Relaxed structures: I-42m Zr3GeO8(101) on C2/m As2Te3(001)

3 cells of Zr3GeO8(101) on 3 of As2Te3(001), with [13-1] along [1-30]; the film is strained by +4.1% and −2.5% in the plane and −0.4% along its normal. The learned potential PET-MAD placed the film on the substrate, for up to three pairs of terminations. DFT then relaxed up to 6 Å on each side of the interface, with the rest of the substrate held and the rest of the film rigid, and the same atoms of each slab alone.

The interface (36 As, 12 Ge, 96 O, 54 Te and 36 Zr atoms), relaxed in r2SCAN+rVV10:
234
Lattice="-6.0325 -7.3267 0 6.0325 -7.3267 0 0 0 61.44" pbc="T T F"
As -1.996 -7.676 6.834
As 2.025 -7.676 6.834
As 0.014 -0.349 6.834
Te 0.003 -12.551 7.681
Te -2.008 -5.224 7.681
Te 2.014 -5.224 7.681
Te -4.007 -8.746 8.271
Te 0.014 -8.746 8.271
Te 4.036 -8.746 8.271
As -4.025 -6.027 9.65
As -0.003 -6.027 9.65
As 4.018 -6.027 9.65
Te -2.01 -10.848 10.747
Te 2.012 -10.848 10.747
Te 0.001 -3.521 10.747
Te -0.002 -14.357 11.403
Te -2.012 -7.03 11.403
Te 2.009 -7.03 11.403
As 0 -11.829 12.499
As -2.011 -4.503 12.499
As 2.011 -4.503 12.499
Te -4.022 -9.211 13.959
Te 0 -9.211 13.959
Te 4.022 -9.211 13.959
Te -4.022 -5.407 14.43
Te 0 -5.407 14.43
Te 4.022 -5.407 14.43
As -2.011 -10.3 15.457
As 2.011 -10.3 15.457
As 0 -2.974 15.457
As 0 -14.109 16.71
As -2.011 -6.782 16.71
As 2.011 -6.782 16.71
Te 0 -11.675 17.737
Te -2.011 -4.349 17.737
Te 2.011 -4.349 17.737
Te -4.022 -7.872 18.208
Te 0 -7.872 18.208
Te 4.022 -7.872 18.208
As -4.022 -5.253 19.668
As 0 -5.253 19.668
As 4.022 -5.253 19.668
Te -2.011 -10.048 20.753
Te 2.011 -10.048 20.753
Te 0 -2.721 20.753
Te 0 -13.552 21.403
Te -2.011 -6.225 21.403
Te 2.011 -6.225 21.403
As 0 -11.02 22.489
As -2.011 -3.693 22.489
As 2.011 -3.693 22.489
Te -4.022 -8.401 23.948
Te 0 -8.401 23.948
Te 4.022 -8.401 23.948
Te -2.011 -11.924 24.42
Te 2.011 -11.924 24.42
Te 0 -4.597 24.42
As -2.011 -9.491 25.446
As 2.011 -9.491 25.446
As 0 -2.164 25.446
As 0 -13.299 26.7
As -2.011 -5.972 26.7
As 2.011 -5.972 26.7
Te 0 -10.866 27.727
Te -2.011 -3.539 27.727
Te 2.011 -3.539 27.727
Te -4.022 -7.062 28.198
Te 0 -7.062 28.198
Te 4.022 -7.062 28.198
As -2.011 -11.77 29.658
As 2.011 -11.77 29.658
As 0 -4.443 29.658
Te -2.06 -9.27 30.791
Te 2.056 -9.27 30.761
Te 0.012 -1.936 30.784
Te 0.009 -12.79 31.395
Te -2.046 -5.464 31.372
Te 1.987 -5.444 31.362
As 2.04 -2.935 32.432
As -2.14 -3.01 32.536
As -0.021 -10.335 32.555
Te 3.872 -7.602 33.712
Te -4.057 -7.616 33.918
Te -0.098 -7.593 33.865
Te -1.96 -11.187 34.357
Te 1.991 -11.071 34.448
Te -0.099 -3.817 34.717
As -0.148 -1.278 35.181
As -2.001 -8.777 35.317
As 1.972 -8.581 35.356
O 3.79 -8.964 37.346
O -2.229 -6.471 37.267
O -2.254 -11.44 37.387
O 1.154 -10.888 37.545
O 1.158 -6.054 37.529
O -4.763 -8.509 37.68
Zr -0.671 -5.29 37.782
Zr -0.709 -10.222 37.876
Zr 5.415 -7.789 37.908
O 0.802 -13.551 38.562
Zr 2.614 -9.99 38.628
O 0.78 -8.683 38.583
Zr -3.327 -7.492 38.614
Zr 2.597 -5.139 38.613
O 0.795 -3.819 38.584
O -1.95 -4.139 39.038
O -1.923 -9.007 39.088
O 4.107 -6.605 39.067
O -0.784 -6.404 39.5
O -0.752 -11.295 39.567
O -0.73 -1.563 39.56
Ge 0.544 -12.46 39.908
Ge 0.502 -7.561 39.895
Ge 0.594 -2.703 39.913
O 1.799 -11.331 40.403
O 2.69 -8.974 40.448
O -3.347 -6.513 40.45
O 1.78 -6.454 40.396
O 2.672 -4.09 40.441
O -4.203 -8.907 40.456
Zr -1.982 -10.007 40.986
Zr 4.069 -7.568 40.981
Zr -1.956 -5.104 40.957
O 0.077 -13.479 41.251
O 0.069 -8.585 41.254
O 0.077 -3.71 41.254
O -0.423 -6.011 42.026
O -0.422 -1.118 42.049
O -0.423 -10.888 42.05
Zr 1.606 -9.953 42.112
Zr -4.415 -7.514 42.12
Zr 1.604 -5.079 42.108
O -2.405 -8.459 42.226
O 3.621 -6.02 42.207
O -2.408 -3.575 42.209
O -2.897 -10.998 42.976
O 3.136 -8.556 42.976
O -2.897 -6.114 42.976
Zr -0.861 -12.45 43.23
Zr -0.861 -7.566 43.23
Zr -0.861 -2.681 43.23
O 0.505 -13.871 43.719
O 0.505 -8.987 43.719
O 0.505 -4.102 43.719
O 1.435 -11.335 43.801
O -4.598 -8.893 43.801
O 1.435 -6.451 43.801
Ge -3.275 -9.941 44.349
Ge 2.758 -7.499 44.349
Ge -3.275 -5.057 44.349
O -1.982 -8.849 44.877
O 4.051 -6.407 44.877
O -1.982 -3.964 44.877
O -1.035 -11.405 44.978
O -1.035 -6.52 44.978
O -1.035 -1.636 44.978
Zr 0.356 -10.014 45.481
Zr -5.677 -7.572 45.481
Zr 0.356 -5.129 45.481
O 2.396 -8.572 45.714
O -3.636 -6.129 45.714
O 2.396 -3.687 45.714
O 1.881 -10.928 46.467
O -4.151 -8.486 46.467
O 1.881 -6.044 46.467
Zr -2.145 -7.504 46.596
Zr 3.887 -5.062 46.596
Zr -2.145 -2.62 46.596
O -0.134 -13.352 46.711
O -0.134 -8.468 46.711
O -0.134 -3.583 46.711
O -0.644 -10.998 47.474
O -0.644 -6.114 47.474
O -0.644 -1.229 47.474
Zr 1.392 -12.45 47.728
Zr 1.392 -7.566 47.728
Zr 1.392 -2.681 47.728
O 2.757 -8.987 48.217
O -3.275 -6.545 48.217
O 2.757 -4.102 48.217
O -2.345 -8.893 48.299
O 3.687 -6.451 48.299
O -2.345 -4.009 48.299
Ge -1.022 -9.941 48.846
Ge 5.01 -7.499 48.846
Ge -1.022 -5.057 48.846
O 0.271 -13.733 49.375
O 0.271 -8.849 49.375
O 0.271 -3.964 49.375
O 1.217 -11.405 49.475
O 1.217 -6.52 49.475
O 1.217 -1.636 49.475
O -1.398 -11.198 50.021
Zr 2.713 -9.996 49.977
O 4.635 -8.756 50.021
Zr -3.319 -7.554 49.977
O -1.398 -6.314 50.021
Zr 2.713 -5.112 49.977
Zr 0.134 -12.381 51.033
Zr 0.134 -7.497 51.033
Zr 0.134 -2.612 51.033
O -1.848 -8.577 51.084
O 4.185 -6.135 51.084
O -1.848 -3.693 51.084
O 2.099 -8.488 51.186
O -3.933 -6.046 51.186
O 2.099 -3.603 51.186
O 1.625 -11.008 52.146
O -4.407 -8.566 52.146
O 1.625 -6.124 52.146
Zr -2.645 -9.895 52.437
Zr 3.388 -7.452 52.437
Zr -2.645 -5.01 52.437
O -1.05 -11.225 52.464
O -1.05 -6.341 52.464
O -1.049 -1.456 52.464
O 0.219 -13.419 53.058
O 0.219 -8.534 53.058
O 0.219 -3.65 53.058
Ge 1.24 -9.933 53.544
Ge -4.792 -7.49 53.544
Ge 1.24 -5.048 53.544
O 2.783 -9.097 53.923
O -3.25 -6.655 53.923
O 2.782 -4.212 53.923
Zr -1.169 -12.197 54.137
Zr -1.169 -7.313 54.137
Zr -1.169 -2.429 54.137
O -2.146 -9.049 54.18
O 3.886 -6.606 54.18
O -2.146 -4.164 54.18
O 0.409 -10.917 54.74
O 0.409 -6.033 54.74
O 0.409 -1.149 54.74

The strained slab of I-42m Zr3GeO8(101) alone (12 Ge, 96 O and 36 Zr atoms), relaxed in r2SCAN+rVV10:
144
Lattice="-6.0325 -7.3267 0 6.0325 -7.3267 0 0 0 30.72" pbc="T T F"
O -2.415 -11.629 6.652
O 3.617 -9.186 6.651
O -2.415 -6.744 6.651
O 0.963 -11.106 6.881
O 0.963 -6.221 6.881
O 0.963 -1.337 6.881
Zr -0.89 -10.453 7.231
Zr 5.143 -8.011 7.231
Zr -0.89 -5.568 7.231
O 0.581 -13.765 7.91
Zr 2.416 -10.177 7.916
O 0.582 -8.881 7.91
Zr -3.617 -7.735 7.916
Zr 2.415 -5.292 7.916
O 0.582 -3.997 7.909
O -2.156 -9.231 8.396
O 3.876 -6.788 8.396
O -2.156 -4.346 8.395
O -0.953 -11.51 8.904
O -0.952 -6.626 8.904
O -0.952 -1.741 8.904
Ge 0.357 -12.672 9.25
Ge 0.357 -7.787 9.25
Ge 0.357 -2.903 9.25
O 1.597 -11.532 9.748
O -4.436 -9.089 9.748
O 1.596 -6.647 9.748
O 2.468 -9.163 9.769
O -3.564 -6.72 9.769
O 2.468 -4.278 9.769
Zr -2.188 -10.199 10.315
Zr 3.845 -7.756 10.315
Zr -2.188 -5.314 10.315
O -0.135 -13.675 10.597
O -0.135 -8.79 10.597
O -0.135 -3.906 10.597
O -0.636 -11.084 11.385
Zr 1.397 -10.156 11.45
Zr -4.635 -7.714 11.45
O -0.636 -6.2 11.385
Zr 1.397 -5.271 11.45
O -0.636 -1.315 11.385
O -2.622 -8.655 11.551
O 3.41 -6.213 11.551
O -2.622 -3.771 11.551
O 2.924 -8.752 12.314
O -3.109 -6.31 12.314
O 2.924 -3.868 12.314
Zr -1.073 -12.646 12.568
Zr -1.073 -7.762 12.568
Zr -1.073 -2.878 12.568
O 0.292 -14.067 13.057
O 1.222 -11.532 13.139
O 0.293 -9.183 13.057
O 1.222 -6.647 13.139
O 0.293 -4.298 13.057
O 1.222 -1.763 13.139
Ge -3.487 -10.137 13.686
Ge 2.545 -7.695 13.686
Ge -3.487 -5.253 13.686
O -2.194 -9.045 14.215
O 3.838 -6.603 14.215
O -2.194 -4.16 14.215
O -1.247 -11.601 14.315
O -1.247 -6.716 14.315
O -1.247 -1.832 14.315
Zr 0.143 -10.21 14.818
Zr 0.144 -5.325 14.818
Zr 0.143 -0.441 14.818
O 2.184 -8.768 15.052
O -3.848 -6.326 15.052
O 2.184 -3.883 15.052
O 1.669 -11.124 15.805
O -4.364 -8.682 15.805
O 1.669 -6.24 15.805
Zr 3.675 -10.143 15.934
Zr -2.358 -7.7 15.934
Zr 3.675 -5.258 15.934
O -0.347 -13.548 16.049
O -0.347 -8.664 16.049
O -0.347 -3.78 16.049
O -0.856 -11.194 16.811
O -0.856 -6.31 16.811
O -0.856 -1.425 16.811
Zr 1.179 -12.646 17.066
Zr 1.179 -7.762 17.066
Zr 1.179 -2.878 17.066
O 2.545 -9.183 17.555
O -2.558 -9.089 17.637
O -3.487 -6.741 17.555
O 3.475 -6.647 17.637
O 2.545 -4.298 17.555
O -2.558 -4.205 17.637
Ge -1.235 -10.137 18.184
Ge 4.798 -7.695 18.184
Ge -1.235 -5.253 18.184
O 0.058 -13.929 18.713
O 0.058 -9.045 18.713
O 0.058 -4.16 18.713
O 1.005 -11.601 18.813
O 1.005 -6.716 18.813
O 1.005 -1.832 18.813
Zr 2.501 -10.193 19.315
Zr -3.531 -7.75 19.315
Zr 2.501 -5.308 19.315
O -1.61 -11.394 19.358
O 4.422 -8.952 19.358
O -1.61 -6.51 19.358
Zr -0.078 -12.577 20.371
O -2.06 -8.773 20.421
Zr -0.078 -7.693 20.371
O 3.972 -6.331 20.421
O -2.06 -3.889 20.421
Zr -0.078 -2.808 20.371
O 1.887 -8.684 20.524
O -4.146 -6.242 20.524
O 1.887 -3.799 20.524
O 1.413 -11.204 21.483
O -4.619 -8.762 21.483
O 1.413 -6.32 21.483
O -1.262 -11.421 21.802
Zr -2.857 -10.091 21.774
Zr 3.175 -7.648 21.774
O -1.262 -6.537 21.802
Zr -2.857 -5.206 21.774
O -1.262 -1.652 21.802
O 0.007 -13.615 22.396
O 0.006 -8.73 22.396
O 0.007 -3.846 22.396
Ge 1.028 -10.129 22.882
Ge -5.004 -7.686 22.882
Ge 1.028 -5.244 22.882
O 2.57 -9.293 23.261
O -3.462 -6.851 23.261
O 2.57 -4.409 23.261
Zr -1.381 -12.393 23.475
O -2.358 -9.245 23.517
Zr -1.381 -7.509 23.475
O 3.674 -6.802 23.517
O -2.358 -4.36 23.517
Zr -1.381 -2.625 23.475
O 0.197 -11.114 24.078
O 0.196 -6.229 24.078
O 0.196 -1.345 24.078
